Relaxed surfaces of Ag2GaBS4 (I-4)

Miller indices refer to the conventional cell with roughly a = 5.6 Å, c = 9.7 Å. A slab's termination, or an adsorbate's site, needn't be the most stable one. Unless it was free, the lattice is the bulk crystal's, which may come from another functional.

A (101) slab (6 Ag, 3 B, 3 Ga and 12 S atoms), relaxed in r2SCAN with the first 8 atoms held:
24
Lattice="5.6106 0 0 -2.8053 5.5349 0 0 0 28.0499" pbc="T T F"
Ag 2.805 2.691 12.037
S 1.039 0.94 12.437
Ag 0 4.748 13.246
S 4.038 2.923 14.221
Ga 0 1.269 14.455
S 1.766 4.881 15.148
B 2.805 3.326 15.664
S 1.572 1.869 16.013
S 0.755 3.59 7.435
Ag 2.616 4.981 7.768
Ag 2.613 2.294 8.69
S 1.303 0.228 9.427
Ga 0.099 4.044 9.526
S -1.028 2.175 10.299
B -0.005 0.609 10.836
S 1.563 4.707 11.191
Ag 0.075 5.374 16.951
S -1.809 3.69 17.265
Ag 0.046 2.131 18.075
S 4.182 0.219 19.11
Ga 2.761 3.859 19.319
B 2.523 0.356 19.871
S 1.682 1.985 20.085
S -1.072 4.423 20.614

A (110) slab (12 Ag, 6 B, 6 Ga and 24 S atoms), relaxed in r2SCAN:
48
Lattice="7.9346 0 0 0 9.5425 0 0 0 26.3019" pbc="T T F"
S 4.137 8.684 6.985
S 0.141 3.832 7.181
Ag 2.683 7.039 7.818
B 1.149 2.677 7.869
S 2.211 1.575 8.535
S 6.135 6.335 8.692
Ga 4.454 9.067 9.069
Ga 7.649 4.879 9.283
Ag 0.272 0.377 9.54
S 5.856 1.275 9.485
Ag 4.292 5.019 9.533
S 1.836 5.82 9.676
S 7.502 3.368 11.02
S 3.582 8.21 11.023
Ag 1.912 2.299 11.142
B 5.939 2.215 11.161
Ag 5.949 6.951 11.181
B 2.02 7.052 11.164
S 4.291 3.271 11.309
S 0.4 8.139 11.267
S 6.091 1.154 12.779
S 2.151 6.008 12.801
Ga 3.956 4.621 13.145
Ag 0.038 4.673 13.107
Ga 0.011 9.392 13.157
Ag 3.929 9.444 13.195
S 1.816 1.237 13.501
S 5.811 5.925 13.523
S 3.567 3.367 15.035
S 7.61 8.042 14.993
Ag 5.953 2.18 15.121
B 1.947 2.28 15.138
B 5.962 6.986 15.141
Ag 2.055 7.071 15.16
S 0.385 3.438 15.279
S 4.4 8.139 15.282
S 2.131 1.049 16.626
Ag 7.61 0.248 16.769
Ag 3.696 5.148 16.762
S 6.046 6.046 16.817
Ga 4.253 0.108 17.019
Ga 7.448 4.296 17.233
S 5.767 1.563 17.61
S 1.757 6.346 17.767
B 2.818 7.448 18.433
Ag 1.285 2.268 18.484
S 3.826 8.604 19.121
S 7.765 3.913 19.317

A (102) slab (12 Ag, 6 B, 6 Ga and 24 S atoms), relaxed in r2SCAN with the first 16 atoms held:
48
Lattice="5.6106 0 0 0 14.7301 0 0 0 24.0058" pbc="T T F"
S 1.039 13.898 10.835
S 1.572 3.146 10.883
Ag 2.805 0.954 11.032
B 2.805 4.636 11.032
Ga 2.805 8.319 11.032
Ag 2.805 12.001 11.032
S 1.766 6.274 11.055
S 1.233 9.957 11.354
S 3.845 4.396 12.652
S 4.378 8.374 12.701
Ag 0 2.499 12.849
Ag 0 6.182 12.849
B 0 9.864 12.849
Ga 0 13.547 12.849
S 4.571 11.502 12.872
S 4.038 0.455 13.171
S 0.984 3.251 7.087
S 1.458 7.536 7.118
S 1.807 10.509 7.121
Ag 2.237 5.286 7.706
S 1.124 14.103 7.668
B 2.366 8.879 7.827
Ag 2.592 1.567 7.857
Ga 2.483 12.411 8.104
Ag 5.585 6.65 9.02
S 3.791 8.75 9.023
Ga 0.089 3.096 9.091
Ag 0.186 10.402 9.088
S 4.442 12.536 9.123
S 4.576 1.03 9.239
B 5.599 14.152 9.217
S 4.02 4.701 9.493
S 1.066 9.692 14.451
S 1.601 13.543 14.507
Ga 2.766 3.989 14.634
B 2.85 0.338 14.747
S 1.734 1.996 14.688
Ag 2.866 7.913 14.751
S 1.314 5.822 15.015
Ag 3.047 11.455 15.015
B 5.317 5.758 15.862
Ag 5.325 1.815 16.054
Ga 5.171 9.364 16.079
Ag 5.302 13.064 16.139
S 4.391 4.227 16.25
S 3.602 0.165 16.433
S 4.531 7.248 16.621
S 4.268 10.964 17.165

A (121) slab (10 Ag, 5 B, 5 Ga and 20 S atoms), relaxed in r2SCAN with the first 13 atoms held:
40
Lattice="6.2052 0 0 1.4044 9.9745 0 0 0 26.2693" pbc="T T F"
S 4.897 4.956 11.127
Ag 3.103 0.789 11.183
Ag 2.537 4.377 11.789
S 3.827 8.411 12.053
B 1.97 7.965 12.396
Ga 6.205 1.578 13.003
S 2.186 2.264 13.116
S 1.772 6.253 13.287
Ag 5.639 5.166 13.609
S 7.434 9.333 13.554
Ag 5.073 8.754 14.216
S 4.959 2.813 14.48
B 3.103 2.367 14.823
S 5.98 9.795 6.848
B 4.804 9.267 8.011
S 4.712 3.449 8.267
S 4.512 7.42 8.362
S 2.095 0.443 8.814
Ga 2.775 2.57 8.826
Ag 7.165 9.856 8.971
Ag 2.307 6.451 9.134
S 1.269 4.103 9.514
B 5.608 3.584 9.938
Ga 5.047 7.148 10.552
S 7.212 7.947 10.712
S 5.504 1.845 10.828
Ga 2.561 5.988 15.439
S 4.754 6.625 15.572
S 2.897 0.676 15.743
S 2.214 3.714 15.892
Ag 1.869 9.728 15.924
Ag 6.116 3.2 16.876
S 1.329 7.145 16.949
B 5.66 6.65 17.33
Ga 4.301 0.021 17.396
Ag 3.602 4.201 17.759
S 6.1 0.966 18.158
Ag 2.692 8.772 18.433
S 5.636 5.149 18.455
S 5.058 8.157 18.472
